Relaxed point defects in CdZnMg6O8 (Fm-3m)

Each is one defect in a periodic cell, named by the atoms that it adds and removes. Nearby atoms may have rearranged, and its site needn't be the most stable one. Unless it was free, the lattice is the bulk crystal's, which may come from another functional.

One O vacancy (Cd6Mg36O47Zn6, charge +2), loosely relaxed in r2SCAN:
95
Lattice="8.6017 -4.3009 4.3009 8.6017 4.3009 -4.3009 4.3009 8.6017 4.3009" pbc="T T T"
O 10.739 6.418 -2.184
O 6.446 2.145 -2.144
Mg 8.61 2.142 -2.141
Mg 12.88 2.15 -2.149
O 8.658 4.299 -2.106
Mg 10.727 4.3 -1.918
Cd 0.068 0.002 -0.001
Zn 4.386 -0.001 0.001
O 6.378 0 -0.001
Cd 8.609 0.001 -0.001
O 10.832 0.002 -0.002
Zn 12.915 0.004 -0.004
O 15.035 0.004 -0.004
O 4.202 2.032 -0.004
Mg 6.474 2.149 -0.003
Mg 10.755 2.137 0.034
O 12.898 2.077 -0.009
Mg 15.053 2.143 -0.007
O 8.611 2.235 -0.002
Cd 4.32 4.31 -0.006
O 6.533 4.292 -0.013
Zn 8.592 4.304 0.032
Cd 12.919 4.293 -0.002
O 15.139 4.284 -0.02
O 8.598 6.38 0.004
Mg 10.747 6.465 0.042
O 12.88 6.508 -0.012
Cd 8.62 8.608 -0.008
O 10.835 8.615 0.009
Zn 12.893 8.57 -0.003
O 12.958 10.708 0.003
O 10.672 4.309 0.066
O 4.193 -0.002 2.027
O 6.447 -2.141 2.142
Mg 8.615 -2.139 2.139
Mg 12.881 -2.145 2.144
Mg 10.759 0.039 2.133
O 12.903 -0.003 2.073
Mg 15.052 0 2.132
Mg 4.275 2.144 2.147
O 6.432 2.126 2.13
O 15.069 2.14 2.131
Mg 12.907 2.158 2.147
Mg 6.446 4.259 2.136
O 8.579 4.312 2.094
Mg 15.062 4.3 2.132
O 17.222 4.298 2.061
Mg 12.907 6.442 2.147
O 15.055 6.445 2.141
Mg 17.206 6.456 2.142
O 12.911 8.605 2.066
O 15.039 10.786 2.115
O 10.747 -2.18 2.183
Mg 6.479 -0.004 2.152
O 8.617 -0.004 2.231
Mg 8.607 2.153 2.16
O 10.755 2.162 2.154
Mg 17.21 2.163 2.15
O 4.297 4.299 2.223
Mg 10.754 4.307 2.163
O 12.902 4.303 2.217
Mg 19.358 4.343 2.164
O 6.438 6.487 2.184
Mg 8.575 6.454 2.158
O 10.732 6.474 2.176
Mg 10.776 8.607 2.151
Mg 15.056 8.566 2.164
O 17.199 8.612 2.225
O 8.501 8.605 2.27
O 14.989 4.299 4.233
O 8.664 -2.106 4.292
Mg 10.734 -1.917 4.298
Zn 8.599 0.033 4.3
O 10.688 0.067 4.302
Mg 6.454 2.14 4.297
O 8.601 2.084 4.298
Mg 15.057 2.137 4.258
Mg 10.761 2.169 4.301
O 12.921 2.24 4.305
O 6.371 4.237 4.293
Cd 8.619 4.302 4.309
O 10.838 4.32 4.32
Zn 12.898 4.303 4.269
Mg 6.427 6.221 4.301
Mg 10.778 6.449 4.306
O 12.919 6.371 4.305
Mg 15.061 6.468 4.263
O 17.204 6.529 4.303
Mg 19.353 6.471 4.302
O 8.496 6.574 4.304
Mg 15.035 4.305 6.217
Mg 12.909 2.152 6.44
O 12.965 4.309 6.408
O 10.768 2.17 6.463
Mg 10.752 4.309 6.46

One interstitial O atom (Cd6Mg36O49Zn6, charge -2), loosely relaxed in r2SCAN:
97
Lattice="8.6017 -4.3009 4.3009 8.6017 4.3009 -4.3009 4.3009 8.6017 4.3009" pbc="T T T"
Cd 8.524 4.239 -4.042
O 7.369 3.075 -2.419
Mg 10.9 4.358 -2.197
O 10.902 6.604 -2.161
Mg 10.805 8.647 -2.099
O 9.069 4.767 -1.976
Mg 6.511 2.225 -0.473
Zn 8.61 4.313 -0.153
O 14.904 0.171 -0.087
O 6.518 4.348 -0.05
Mg 10.749 6.419 -0.063
O 13.053 10.592 -0.075
O 2.188 -0.006 0.016
Cd 8.588 -0.006 0.005
O 10.816 0.022 -0.003
Zn 12.897 0.015 -0.015
O 4.217 2.094 -0.001
O 12.887 2.107 0.006
O 8.654 2.219 -0.039
Mg 10.778 2.184 0.001
Mg 15.072 2.205 -0.035
Cd 12.944 4.319 -0.014
O 15.152 4.318 0.005
O 8.596 6.449 0.045
Mg 6.473 6.492 0.03
O 12.945 6.52 0.01
O 10.875 8.527 -0.012
Zn 12.931 8.576 -0.031
Mg 2.109 2.146 0.057
O 10.753 4.294 0.062
Cd 8.653 8.679 0.142
Mg 10.783 10.743 0.385
O 4.344 0.014 2.045
O 8.595 4.285 2.026
O 6.457 -2.129 2.143
Mg 6.453 0.04 2.089
O 12.85 0.056 2.074
Mg 14.911 0.251 2.109
Mg 4.354 2.188 2.095
Mg 8.566 2.176 2.095
Mg 6.45 4.269 2.094
Mg 10.751 4.307 2.13
O 17.219 4.347 2.132
O 6.398 6.364 2.124
Mg 8.541 6.379 2.119
Mg 12.927 6.416 2.144
O 12.949 8.548 2.079
Mg 15.115 8.548 2.144
O 10.083 10.08 2.149
Mg 13.146 10.611 2.103
O 15.135 10.731 2.148
Mg 8.586 -2.168 2.199
O 10.677 -2.124 2.157
Mg 12.677 -2.135 2.172
O 8.595 0.032 2.221
Mg 10.711 0.043 2.158
O 6.465 2.156 2.172
O 10.737 2.173 2.156
Mg 12.858 2.224 2.16
O 15.032 2.24 2.152
Mg 17.264 2.307 2.183
O 4.347 4.303 2.203
O 12.913 4.313 2.235
Mg 15.072 4.325 2.187
Mg 4.297 6.436 2.199
O 10.766 6.387 2.161
O 15.053 6.437 2.157
Mg 17.245 6.446 2.197
Mg 10.779 8.378 2.152
Mg 6.344 8.541 2.21
O 17.206 8.587 2.208
O 8.293 8.325 2.267
Zn 8.626 8.633 4.202
O 8.597 -2.044 4.302
Zn 8.612 0.019 4.312
O 10.665 0.04 4.286
Cd 12.892 0.004 4.304
Mg 6.476 2.149 4.294
O 8.614 2.072 4.31
Mg 10.75 2.156 4.318
O 12.893 2.239 4.292
O 6.412 4.257 4.315
Cd 8.619 4.279 4.273
O 10.839 4.294 4.314
Zn 12.904 4.297 4.339
O 14.962 4.315 4.311
Mg 6.497 6.446 4.253
Mg 10.747 6.418 4.329
O 12.902 6.362 4.313
Mg 15.018 6.444 4.304
O 8.611 6.48 4.322
O 17.098 6.572 4.279
O 10.686 8.494 4.311
O 10.768 2.15 6.448
Mg 8.629 6.443 6.433
Mg 10.769 4.275 6.504
O 12.881 4.293 6.457

One interstitial Mg atom (Cd6Mg37O48Zn6, charge +2), loosely relaxed in r2SCAN:
97
Lattice="8.6017 -4.3009 4.3009 8.6017 4.3009 -4.3009 4.3009 8.6017 4.3009" pbc="T T T"
Mg 10.771 4.304 -2.169
O 6.483 2.192 -2.117
O 8.664 4.365 -2.072
O 10.752 6.466 -2.142
Mg 7.585 3.288 -1.036
Mg 15.073 2.2 -0.071
Zn 12.912 8.546 -0.082
O 12.919 10.656 -0.072
O 4.227 2.061 0.001
Mg 10.771 2.136 -0.008
O 12.904 2.063 -0.012
O 8.656 2.223 0.023
O 10.75 4.289 -0.019
Cd 12.94 4.289 -0.009
O 15.145 4.295 -0.017
O 6.529 4.359 0.03
O 8.601 6.456 -0.01
Mg 10.815 6.529 -0.014
O 12.904 6.512 -0.015
O 10.844 8.63 0.008
Mg 6.142 1.847 0.224
Zn 8.905 4.605 0.267
Mg 14.734 0.25 1.842
Mg 13.153 10.439 1.849
O 12.824 0.018 2.046
O 12.91 8.527 2.041
O 4.3 -0.003 2.061
Mg 10.723 -0.001 2.138
O 10.746 2.168 2.145
O 15.025 2.18 2.109
Mg 17.216 2.186 2.129
Mg 6.445 4.305 2.145
O 8.59 4.293 2.111
Mg 15.061 4.306 2.139
O 17.208 4.299 2.07
O 10.737 6.438 2.121
Mg 12.915 6.429 2.145
O 15.068 6.429 2.137
Mg 17.216 6.43 2.122
O 6.471 6.465 2.133
Mg 15.111 8.514 2.133
Mg 10.745 8.566 2.135
O 15.083 10.713 2.107
Mg 6.468 -0.059 2.187
O 8.594 -0.001 2.208
Mg 4.238 2.148 2.187
O 6.424 2.119 2.156
Mg 8.612 2.136 2.16
Mg 12.837 2.223 2.155
O 4.304 4.286 2.191
Mg 10.814 4.301 2.219
O 12.904 4.313 2.219
Mg 8.601 6.529 2.191
O 8.614 8.631 2.233
O 17.205 8.583 2.209
Mg 6.501 6.443 4.223
Mg 19.35 6.45 4.243
Zn 17.132 8.599 4.231
O 19.262 8.612 4.233
O 8.596 -2.081 4.29
Mg 10.723 -2.145 4.287
Zn 8.613 -0.001 4.293
O 10.672 0.001 4.283
Cd 12.891 -0.002 4.277
Mg 6.462 2.131 4.29
O 8.599 2.067 4.281
Mg 10.747 2.145 4.298
O 12.904 2.227 4.282
Mg 15.042 2.185 4.294
O 6.37 4.291 4.28
Cd 8.606 4.286 4.311
O 10.832 4.303 4.304
Zn 12.908 4.307 4.305
O 14.979 4.303 4.287
Cd 17.206 4.349 4.295
Mg 10.757 6.434 4.296
O 12.895 6.373 4.286
Mg 15.032 6.444 4.291
O 8.601 6.515 4.281
O 17.219 6.55 4.308
Zn 8.528 8.549 4.302
O 10.652 8.536 4.292
O 6.501 8.585 4.292
Cd 12.888 8.591 4.283
O 15.102 8.598 4.267
Mg 10.747 0.011 6.418
O 10.755 2.142 6.433
Mg 12.906 2.154 6.415
Mg 10.758 4.295 6.429
O 12.899 4.296 6.368
Mg 15.027 4.314 6.431
Mg 8.603 6.437 6.431
O 10.747 6.448 6.435
Mg 12.907 6.44 6.432
O 15.036 6.448 6.433
Mg 17.141 6.451 6.433
Cd 12.889 4.297 8.593

One interstitial Cd atom (Cd7Mg36O48Zn6, charge +2), loosely relaxed in r2SCAN:
97
Lattice="8.6017 -4.3009 4.3009 8.6017 4.3009 -4.3009 4.3009 8.6017 4.3009" pbc="T T T"
Mg 10.866 4.333 -2.177
O 10.812 6.514 -2.154
O 8.913 4.595 -2.123
Cd 7.498 3.318 -1.465
Mg 15.11 2.259 -0.092
Zn 12.899 8.517 -0.081
Cd 0.007 0.002 0
O 12.942 2.037 0.044
O 4.259 2.062 0.012
Mg 10.777 2.144 0.005
O 8.649 2.224 0.026
O 10.738 4.289 0.012
Cd 12.936 4.278 -0.001
O 15.145 4.314 -0.016
O 8.605 6.426 0.011
Mg 10.797 6.484 -0.024
O 12.915 6.497 -0.013
O 10.845 8.583 -0.019
O 12.913 10.657 -0.015
O 6.502 4.391 0.09
Mg 6.217 1.907 0.213
Zn 8.826 4.512 0.222
Mg 14.524 0.462 1.74
Mg 13.314 10.296 1.837
O 4.331 -0.01 2.069
O 12.741 0.008 2.051
O 15.027 2.247 2.126
Mg 17.249 2.257 2.131
O 8.588 4.306 2.117
O 17.216 4.312 2.074
O 10.736 6.432 2.14
Mg 12.906 6.414 2.149
O 15.073 6.416 2.141
Mg 17.228 6.408 2.132
Mg 10.715 8.51 2.13
O 12.918 8.466 2.055
Mg 15.16 8.459 2.146
O 10.531 10.529 2.06
O 15.155 10.715 2.135
Mg 6.467 -0.036 2.178
O 8.591 0.01 2.21
Mg 10.696 0.003 2.15
O 6.435 2.138 2.17
Mg 8.601 2.15 2.173
Mg 4.269 2.161 2.183
O 10.718 2.185 2.152
Mg 12.759 2.305 2.198
O 4.324 4.308 2.206
Mg 6.442 4.316 2.175
Mg 10.772 4.328 2.206
O 12.883 4.334 2.231
Mg 15.059 4.324 2.154
O 6.454 6.457 2.151
Mg 8.594 6.493 2.174
O 8.559 8.57 2.227
O 17.229 8.571 2.212
Mg 6.544 6.471 4.22
Zn 17.098 8.566 4.209
O 8.598 -2.058 4.277
Mg 10.735 -2.145 4.304
Zn 8.616 0.012 4.293
O 10.667 0.012 4.291
Cd 12.883 0 4.284
Mg 6.458 2.128 4.297
O 8.597 2.073 4.296
Mg 10.737 2.147 4.315
O 12.89 2.233 4.283
Mg 15.046 2.196 4.31
O 6.368 4.309 4.322
Cd 8.608 4.289 4.314
O 10.832 4.298 4.311
Zn 12.904 4.31 4.323
O 14.972 4.302 4.3
Cd 17.207 4.331 4.306
Mg 10.758 6.43 4.31
O 12.895 6.368 4.302
Mg 15.022 6.425 4.3
Mg 19.324 6.412 4.26
O 8.622 6.509 4.291
O 17.171 6.539 4.278
O 10.66 8.55 4.313
O 6.536 8.584 4.288
Zn 8.569 8.561 4.285
Cd 12.882 8.586 4.291
O 15.09 8.6 4.257
O 19.27 8.593 4.252
Mg 10.77 0.011 6.43
O 10.762 2.139 6.45
Mg 12.908 2.149 6.434
Mg 10.767 4.284 6.436
O 12.896 4.287 6.385
Mg 15.029 4.297 6.445
Mg 8.638 6.43 6.437
O 10.758 6.449 6.448
Mg 12.915 6.439 6.438
O 15.027 6.441 6.444
Mg 17.103 6.413 6.437

One interstitial Cd atom (Cd7Mg36O48Zn6, charge +1, atomic moments summing to 0.7 μB), loosely relaxed in r2SCAN:
97
Lattice="8.6017 -4.3009 4.3009 8.6017 4.3009 -4.3009 4.3009 8.6017 4.3009" pbc="T T T"
Cd 8.573 4.283 -4.236
Mg 10.863 4.329 -2.176
O 10.824 6.509 -2.16
O 8.944 4.573 -2.083
Cd 7.381 3.369 -1.299
Mg 15.107 2.254 -0.112
Zn 12.897 8.533 -0.076
O 10.846 8.55 -0.057
O 12.93 10.643 -0.055
O 4.26 2.05 0.012
O 12.916 2.052 0.01
Mg 10.76 2.151 -0.004
Cd 4.348 4.291 -0.043
O 10.761 4.299 0.03
Cd 12.947 4.282 0.003
O 15.153 4.309 -0.02
O 8.623 6.451 0.018
Mg 10.802 6.483 -0.031
O 12.92 6.498 -0.007
O 8.67 2.223 0.07
Mg 6.197 1.843 0.247
Zn 8.843 4.531 0.219
O 6.516 4.513 0.276
Mg 14.539 0.438 1.653
Mg 13.197 10.389 1.862
O 12.735 0.028 2.023
O 12.936 8.486 2.042
O 10.541 10.442 1.959
O 4.328 -0.011 2.069
Mg 10.704 -0.001 2.146
O 15.006 2.246 2.098
Mg 17.252 2.228 2.137
Mg 2.181 4.299 2.119
O 8.629 4.313 2.134
O 17.214 4.303 2.065
O 10.747 6.44 2.147
Mg 12.911 6.418 2.146
O 15.061 6.419 2.129
Mg 17.214 6.414 2.123
Mg 10.717 8.501 2.111
Mg 15.114 8.496 2.124
O 15.117 10.705 2.116
Mg 6.472 -0.054 2.19
O 8.598 -0.002 2.21
O 6.433 2.109 2.188
Mg 4.268 2.173 2.191
Mg 8.612 2.153 2.164
O 10.735 2.183 2.161
Mg 12.783 2.283 2.194
O 4.313 4.301 2.203
Mg 6.44 4.327 2.221
Mg 10.784 4.328 2.205
O 12.892 4.33 2.235
Mg 15.063 4.317 2.15
O 6.45 6.492 2.192
Mg 8.579 6.486 2.181
O 8.546 8.548 2.232
O 17.202 8.579 2.188
O 19.237 8.63 4.148
Mg 6.513 6.475 4.244
O 17.153 6.544 4.244
Zn 17.08 8.576 4.181
Mg 10.744 -2.153 4.303
O 8.603 -2.064 4.27
Zn 8.637 0.004 4.288
O 10.702 0.002 4.285
Mg 6.462 2.123 4.298
O 8.606 2.064 4.29
Mg 10.756 2.135 4.311
O 12.885 2.24 4.291
Mg 15.051 2.207 4.329
O 6.378 4.288 4.303
Cd 8.614 4.284 4.308
O 10.84 4.303 4.312
Zn 12.913 4.309 4.33
O 14.978 4.303 4.297
Cd 17.22 4.346 4.309
Mg 10.762 6.427 4.31
O 12.904 6.372 4.3
Mg 15.029 6.43 4.292
Mg 19.333 6.406 4.253
O 8.614 6.505 4.302
Zn 8.553 8.547 4.283
O 10.655 8.515 4.322
O 6.523 8.597 4.296
Cd 12.874 8.599 4.278
O 15.079 8.597 4.253
O 10.752 2.134 6.439
Mg 12.914 2.149 6.435
Mg 10.773 4.287 6.417
O 12.903 4.299 6.406
Mg 8.622 6.429 6.433
Mg 12.928 6.432 6.443
O 15.047 6.44 6.44
Mg 17.145 6.403 6.421
O 10.761 6.455 6.434
Mg 15.029 4.297 6.468

One interstitial Zn atom (Cd6Mg36O48Zn7, charge +2), loosely relaxed in r2SCAN:
97
Lattice="8.6017 -4.3009 4.3009 8.6017 4.3009 -4.3009 4.3009 8.6017 4.3009" pbc="T T T"
O 6.467 2.172 -2.154
Mg 10.782 4.305 -2.174
O 8.687 4.391 -2.103
O 10.753 6.467 -2.146
Zn 7.593 3.3 -1.043
Mg 15.071 2.199 -0.067
Zn 12.911 8.547 -0.078
O 12.917 10.658 -0.073
O 4.242 2.062 -0.002
Mg 10.782 2.135 -0.008
O 12.905 2.063 -0.013
O 10.737 4.288 -0.022
Cd 12.938 4.29 -0.009
O 15.142 4.295 -0.013
O 8.599 6.446 -0.012
Mg 10.811 6.522 -0.016
O 12.902 6.513 -0.013
O 10.842 8.626 0.004
O 8.665 2.204 0.055
O 6.507 4.371 0.062
Mg 6.174 1.876 0.215
Zn 8.888 4.591 0.271
Mg 14.748 0.234 1.846
Mg 13.135 10.453 1.854
O 12.83 0.013 2.047
O 12.909 8.532 2.044
O 4.3 -0.003 2.06
Mg 10.722 0 2.138
O 10.744 2.166 2.146
O 15.025 2.173 2.115
Mg 17.212 2.196 2.124
O 8.589 4.291 2.119
Mg 15.058 4.308 2.14
O 17.206 4.301 2.068
O 10.738 6.437 2.125
Mg 12.913 6.427 2.142
O 15.065 6.434 2.136
Mg 17.213 6.431 2.125
O 6.472 6.465 2.137
Mg 15.106 8.525 2.134
Mg 10.746 8.56 2.134
O 15.077 10.719 2.112
Mg 6.464 -0.054 2.187
O 8.592 -0.002 2.208
Mg 4.243 2.149 2.184
O 6.424 2.121 2.161
Mg 8.608 2.133 2.179
Mg 12.84 2.215 2.154
O 4.303 4.287 2.193
Mg 6.44 4.303 2.165
Mg 10.81 4.299 2.217
O 12.901 4.309 2.218
Mg 8.599 6.522 2.194
O 8.615 8.627 2.227
O 17.204 8.586 2.212
Mg 6.499 6.448 4.23
Mg 19.349 6.449 4.234
Zn 17.137 8.597 4.234
O 19.265 8.611 4.23
O 8.596 -2.079 4.286
Mg 10.725 -2.148 4.287
Zn 8.608 -0.002 4.291
O 10.665 -0.002 4.284
Cd 12.878 -0.001 4.276
Mg 6.458 2.131 4.292
O 8.597 2.067 4.288
Mg 10.745 2.144 4.298
O 12.903 2.225 4.281
Mg 15.04 2.194 4.296
O 6.37 4.293 4.286
Cd 8.605 4.291 4.315
O 10.83 4.3 4.301
Zn 12.906 4.304 4.3
O 14.979 4.304 4.286
Cd 17.207 4.347 4.293
Mg 10.755 6.433 4.3
O 12.895 6.368 4.283
Mg 15.034 6.442 4.287
O 8.602 6.517 4.285
O 17.216 6.549 4.304
O 10.657 8.547 4.292
O 6.511 8.588 4.288
Zn 8.542 8.558 4.298
Cd 12.89 8.578 4.285
O 15.104 8.599 4.27
Mg 10.746 0.008 6.42
O 10.754 2.141 6.431
Mg 12.909 2.151 6.413
Mg 10.758 4.297 6.424
O 12.901 4.296 6.359
Mg 15.032 4.313 6.43
Mg 8.606 6.44 6.432
O 10.75 6.45 6.436
Mg 12.909 6.442 6.43
O 15.039 6.448 6.433
Mg 17.14 6.448 6.432
Cd 12.894 4.297 8.575

One interstitial Zn atom (Cd6Mg36O48Zn7, charge +1, atomic moments summing to 0.7 μB), relaxed in r2SCAN:
97
Lattice="8.6017 -4.3009 4.3009 8.6017 4.3009 -4.3009 4.3009 8.6017 4.3009" pbc="T T T"
Mg 10.779 4.307 -2.172
O 8.709 4.417 -2.114
O 10.762 6.475 -2.145
Zn 7.588 3.29 -1.052
Mg 15.07 2.198 -0.066
Zn 12.911 8.545 -0.08
O 12.923 10.646 -0.086
O 4.229 2.05 0.004
Mg 10.775 2.138 -0.01
O 12.901 2.066 -0.015
O 10.747 4.297 -0.011
Cd 12.941 4.289 -0.007
O 15.143 4.296 -0.013
O 8.606 6.46 -0.005
Mg 10.808 6.518 -0.014
O 12.905 6.51 -0.013
O 10.844 8.619 -0.005
O 8.688 2.196 0.08
O 6.499 4.396 0.079
Mg 6.17 1.875 0.205
Zn 8.872 4.582 0.258
Mg 13.129 10.451 1.849
Mg 14.75 0.23 1.852
O 12.819 0.019 2.033
O 12.918 8.52 2.032
O 4.3 -0.007 2.063
Mg 10.721 0.001 2.137
O 15.023 2.183 2.107
Mg 17.217 2.196 2.128
O 8.6 4.301 2.13
Mg 15.059 4.308 2.141
O 17.206 4.303 2.063
O 10.737 6.439 2.132
Mg 12.908 6.428 2.142
O 15.062 6.432 2.134
Mg 17.21 6.43 2.126
O 6.466 6.468 2.139
Mg 15.105 8.527 2.135
Mg 10.745 8.564 2.133
O 10.735 10.74 2.122
O 15.082 10.715 2.103
Mg 6.465 -0.054 2.186
O 8.594 -0.009 2.216
Mg 4.248 2.149 2.182
O 6.425 2.113 2.164
Mg 8.613 2.135 2.174
O 10.755 2.167 2.153
Mg 12.845 2.215 2.157
O 4.3 4.286 2.197
Mg 6.444 4.301 2.161
Mg 10.807 4.3 2.213
O 12.903 4.313 2.224
Mg 8.594 6.521 2.192
O 8.607 8.621 2.231
O 17.205 8.584 2.21
Mg 6.499 6.45 4.228
Mg 19.35 6.448 4.238
Zn 17.136 8.6 4.234
O 19.25 8.619 4.221
Mg 10.724 -2.151 4.292
O 8.596 -2.071 4.28
Zn 8.611 -0.002 4.29
O 10.669 -0.002 4.285
Cd 12.891 -0.005 4.27
Mg 6.459 2.132 4.29
O 8.6 2.064 4.289
Mg 10.751 2.141 4.297
O 12.898 2.237 4.285
Mg 15.043 2.192 4.295
O 6.374 4.288 4.285
Cd 8.606 4.288 4.319
O 10.833 4.302 4.304
Zn 12.907 4.307 4.305
O 14.976 4.307 4.286
Cd 17.208 4.353 4.295
Mg 10.757 6.435 4.302
O 12.898 6.371 4.286
Mg 15.035 6.444 4.29
O 8.604 6.516 4.288
O 17.207 6.55 4.293
O 10.647 8.536 4.302
O 6.513 8.588 4.284
Zn 8.539 8.556 4.3
Cd 12.885 8.59 4.279
O 15.108 8.592 4.269
Mg 10.751 0.009 6.419
O 10.748 2.144 6.429
Mg 12.906 2.148 6.412
Mg 10.759 4.298 6.425
O 12.901 4.299 6.363
Mg 15.032 4.309 6.435
Mg 8.602 6.44 6.433
O 10.747 6.449 6.438
Mg 12.908 6.442 6.432
O 15.039 6.446 6.434
Mg 17.144 6.447 6.433
Cd 12.887 4.29 8.585

O in place of one Mg atom (Cd6Mg35O49Zn6, charge -2), loosely relaxed in r2SCAN:
96
Lattice="8.6017 -4.3009 4.3009 8.6017 4.3009 -4.3009 4.3009 8.6017 4.3009" pbc="T T T"
Cd 8.613 4.406 -4.175
O 10.918 6.455 -2.156
Mg 10.709 8.542 -2.168
Mg 6.567 4.198 -2.112
Mg 10.715 4.357 -2.135
O 8.68 4.006 -2.034
O 12.81 2.077 -0.091
Mg 15.141 2.185 -0.121
Zn 8.616 4.352 -0.054
O 15.153 4.396 -0.097
Mg 10.716 6.432 -0.055
Cd 8.61 8.474 -0.11
O 2.235 0.006 0.002
Zn 4.302 0.023 0.005
O 6.39 0.001 0.002
Zn 12.936 0.023 0.017
O 14.998 0.016 -0.003
O 4.335 2.074 -0.022
Mg 6.483 2.138 0.018
O 8.628 2.189 0.035
Mg 10.737 2.158 -0.037
Cd 4.335 4.298 -0.001
O 10.698 4.297 0.002
Cd 12.937 4.291 0.009
O 12.927 6.531 0.01
O 10.836 8.598 -0.007
Zn 12.903 8.595 -0.024
Mg 10.767 10.737 -0.012
O 12.904 10.688 -0.011
O 6.554 4.216 0.085
Mg 6.565 6.413 0.111
O 8.68 6.331 0.294
O 14.648 2.545 1.742
O 17.218 4.53 2.038
O 4.324 -0.012 2.069
Mg 6.475 0.022 2.134
O 12.937 0.017 2.076
O 6.462 2.148 2.149
Mg 12.787 2.16 2.137
O 8.629 4.263 2.11
Mg 10.739 4.337 2.14
Mg 15.137 4.411 2.115
Mg 12.892 6.46 2.138
O 15.055 6.489 2.146
Mg 10.731 8.59 2.134
O 12.91 8.59 2.065
Mg 15.079 8.59 2.146
Mg 8.619 10.727 2.134
Mg 12.937 10.665 2.132
O 15.081 10.688 2.121
O 8.631 0.025 2.201
Mg 10.754 -0.016 2.153
Mg 4.33 2.15 2.15
Mg 8.63 2.148 2.151
O 10.759 2.147 2.155
O 4.334 4.321 2.224
Mg 6.484 4.279 2.163
O 12.816 4.386 2.224
O 6.457 6.449 2.192
Mg 4.314 6.466 2.175
Mg 8.637 6.467 2.235
O 10.782 6.479 2.215
Mg 17.252 6.504 2.157
Mg 6.467 8.615 2.166
O 8.603 8.612 2.212
O 17.237 8.59 2.227
O 10.761 10.71 2.151
O 15.644 1.788 2.525
O 8.616 -2.04 4.07
Zn 8.611 -0.045 4.345
O 10.702 0.005 4.293
O 8.631 2.099 4.274
Mg 10.754 2.144 4.318
Mg 6.475 2.165 4.276
O 12.936 2.223 4.283
O 6.389 4.297 4.298
Cd 8.623 4.308 4.311
O 10.851 4.302 4.32
Zn 12.935 4.282 4.279
O 14.996 4.3 4.288
O 12.936 6.372 4.311
Mg 15.107 6.445 4.296
Mg 6.43 6.466 4.312
O 8.609 6.535 4.309
Mg 10.778 6.453 4.311
O 17.236 6.508 4.306
Cd 12.925 8.589 4.291
O 15.153 8.579 4.297
Mg 10.709 -2.135 4.356
O 10.794 2.178 6.448
O 12.935 4.294 6.394
Mg 12.954 6.444 6.396
Mg 8.589 6.462 6.438
O 10.754 6.451 6.41
O 15.098 6.456 6.419
Mg 10.805 4.299 6.453

O in place of one Mg atom (Cd6Mg35O49Zn6, charge -4), loosely relaxed in r2SCAN:
96
Lattice="8.6017 -4.3009 4.3009 8.6017 4.3009 -4.3009 4.3009 8.6017 4.3009" pbc="T T T"
Cd 8.607 4.407 -3.98
Mg 10.957 4.419 -2.151
O 10.968 6.481 -2.165
Mg 12.961 2.101 -2.09
O 9.244 3.661 -2.073
Zn 8.553 4.52 -0.523
Mg 10.653 2.244 -0.138
Mg 10.717 6.437 -0.056
O 2.273 0.037 -0.01
Zn 4.313 0.01 0.004
O 6.367 0.011 -0.005
Zn 12.888 0.033 -0.001
O 12.705 2.045 -0.019
O 4.344 2.088 -0.027
Mg 6.488 2.144 0.024
O 8.573 2.16 0.022
O 6.516 4.23 0.002
O 10.737 4.365 0.008
O 15.191 4.417 -0.027
O 12.93 6.516 0.004
O 10.83 8.585 -0.016
Zn 12.918 8.58 -0.041
Mg 10.772 10.717 -0.045
O 12.879 10.65 -0.009
Cd 13.002 4.222 0.12
O 8.63 6.372 0.215
Mg 15.412 2.129 0.556
Mg 14.864 -0.216 2.089
O 4.379 -0.011 2.118
Mg 10.706 -0.008 2.147
O 12.843 -0.024 2.079
O 6.46 2.16 2.144
Mg 8.59 2.198 2.118
Mg 12.666 2.226 2.13
O 14.433 2.787 2.076
Mg 19.317 4.248 2.13
O 8.578 4.306 2.113
Mg 6.504 4.37 2.097
Mg 10.62 4.382 2.083
Mg 15.146 4.51 2.137
O 17.219 4.524 2.052
Mg 12.818 6.484 2.142
O 12.868 8.544 2.069
Mg 10.682 8.574 2.141
Mg 12.907 10.54 2.105
O 15.251 10.475 2.097
O 10.739 10.683 2.133
Mg 6.479 -0.045 2.2
O 8.599 0.032 2.221
O 16.14 1.145 2.153
Mg 4.376 2.177 2.165
O 10.668 2.157 2.153
O 4.348 4.32 2.219
Mg 4.337 6.486 2.163
Mg 8.539 6.46 2.182
O 10.688 6.531 2.191
O 15.036 6.5 2.162
Mg 17.274 6.501 2.165
Mg 15.106 8.531 2.162
O 17.277 8.53 2.245
Mg 6.414 8.562 2.162
O 8.576 8.621 2.203
O 12.586 4.527 2.266
O 6.438 6.461 2.283
Mg 15.279 2.097 3.723
O 8.677 -2.029 4.087
Cd 17.196 4.217 4.22
Mg 10.713 -2.141 4.341
Zn 8.631 -0.017 4.33
O 10.69 0.012 4.295
Cd 12.911 0.04 4.312
O 8.614 2.113 4.291
Mg 6.473 2.177 4.266
Mg 10.714 2.188 4.33
O 12.779 2.243 4.311
O 6.373 4.25 4.294
Cd 8.588 4.338 4.321
Zn 12.913 4.271 4.251
O 14.976 4.374 4.312
Mg 10.744 6.436 4.31
O 12.9 6.381 4.336
Mg 15.056 6.449 4.338
O 17.211 6.498 4.324
O 8.622 6.553 4.304
O 15.112 8.527 4.31
O 19.253 8.519 4.284
Cd 12.896 8.579 4.315
O 10.801 4.315 4.37
Mg 6.434 6.474 4.372
O 12.914 4.288 6.446
Mg 12.883 6.402 6.44
Mg 17.137 6.389 6.446
O 10.753 6.45 6.386
O 15.064 6.455 6.439
O 10.779 2.139 6.463
Mg 10.814 4.328 6.509
